Relaxed point defects in Mn3Nb7O14 (Cmcm)

Each is one defect in a periodic cell, named by the atoms that it adds and removes. Nearby atoms may have rearranged, and its site needn't be the most stable one. Unless it was free, the lattice is the bulk crystal's, which may come from another functional.

One O vacancy (Mn12Nb28O55), relaxed in r2SCAN:
95
Lattice="-0.0015 -10.1088 0 -10.292 -12.6376 0 0 0 -10.992" pbc="T T T"
Mn -10.291 -17.693 -10.982
Mn -7.096 -17.689 -10.979
Mn -7.088 -12.65 -10.982
Mn -3.198 -5.058 -10.984
O -8.819 -16.82 -9.557
O -8.826 -11.769 -9.564
O -1.467 -9.238 -9.561
O -1.468 -4.183 -9.561
O -10.29 -19.267 -9.5
O -5.923 -16.796 -9.498
O -4.369 -14.271 -9.501
O -7.335 -14.203 -9.501
O -5.924 -11.746 -9.5
O -2.952 -11.665 -9.515
O -4.361 -9.22 -9.51
O -7.337 -9.146 -9.502
O -2.952 -6.619 -9.503
O -0.001 -1.565 -9.515
Nb -10.291 -20.977 -8.239
Nb -8.818 -18.477 -8.236
Nb -10.291 -15.92 -8.242
Nb -7.365 -15.903 -8.234
Nb -8.82 -13.422 -8.241
Nb -5.84 -13.43 -8.234
Nb -2.925 -13.375 -8.241
Nb -4.448 -10.902 -8.242
Nb -1.473 -10.893 -8.241
Nb -7.365 -10.85 -8.24
Nb -5.838 -8.377 -8.239
Nb -2.924 -8.323 -8.239
Nb -4.447 -5.848 -8.235
Nb -1.472 -5.839 -8.238
O -10.291 -19.266 -6.973
O -5.922 -16.801 -6.971
O -4.365 -14.27 -6.973
O -7.339 -14.199 -6.97
O -5.925 -11.743 -6.974
O -2.952 -11.672 -6.975
O -4.363 -9.219 -6.976
O -7.334 -9.147 -6.971
O -2.951 -6.619 -6.97
O 0 -1.573 -6.979
O -8.823 -16.819 -6.92
O -8.823 -11.767 -6.921
O -1.468 -9.238 -6.919
O -1.467 -4.181 -6.922
Mn -7.082 -17.706 -5.483
Mn -7.104 -12.632 -5.485
Mn -3.188 -10.11 -5.477
Mn -0.022 -10.118 -5.471
Mn -3.196 -5.059 -5.485
Mn -0.002 -5.061 -5.484
O -8.834 -13.51 -4.055
O -8.829 -18.582 -4.048
O -7.339 -16.142 -4.01
O -2.954 -13.611 -4.011
O -5.927 -13.536 -4.005
O -7.35 -11.081 -3.99
O -4.364 -11.003 -3.993
O -1.472 -10.978 -4.036
O -2.952 -8.571 -3.977
O -0.012 -8.559 -3.972
O -5.921 -8.494 -3.99
O -4.366 -5.964 -4
O -1.47 -5.94 -4.046
O -0.005 -3.496 -4.008
Nb -8.815 -16.919 -2.74
Nb -5.848 -16.911 -2.735
Nb -10.277 -14.424 -2.731
Nb -7.363 -14.432 -2.741
Nb -4.454 -14.384 -2.742
Nb -8.824 -11.866 -2.715
Nb -5.854 -11.855 -2.731
Nb -2.946 -11.908 -2.727
Nb -7.369 -9.377 -2.726
Nb -4.449 -9.33 -2.713
Nb -1.479 -9.343 -2.679
Nb -2.928 -6.847 -2.728
Nb -0.005 -6.834 -2.724
Nb -1.476 -4.269 -2.732
O -10.29 -16.11 -1.474
O -7.34 -16.134 -1.473
O -2.959 -13.591 -1.471
O -5.923 -13.545 -1.475
O -7.341 -11.084 -1.457
O -4.371 -11.024 -1.456
O -5.929 -8.484 -1.461
O -4.371 -5.953 -1.474
O -8.83 -18.569 -1.413
O -8.824 -13.533 -1.407
O -2.959 -8.546 -1.441
O -0.009 -8.542 -1.441
O -1.474 -5.925 -1.406
Mn -3.165 -10.098 -0.005
Mn -0.013 -10.109 -0.016
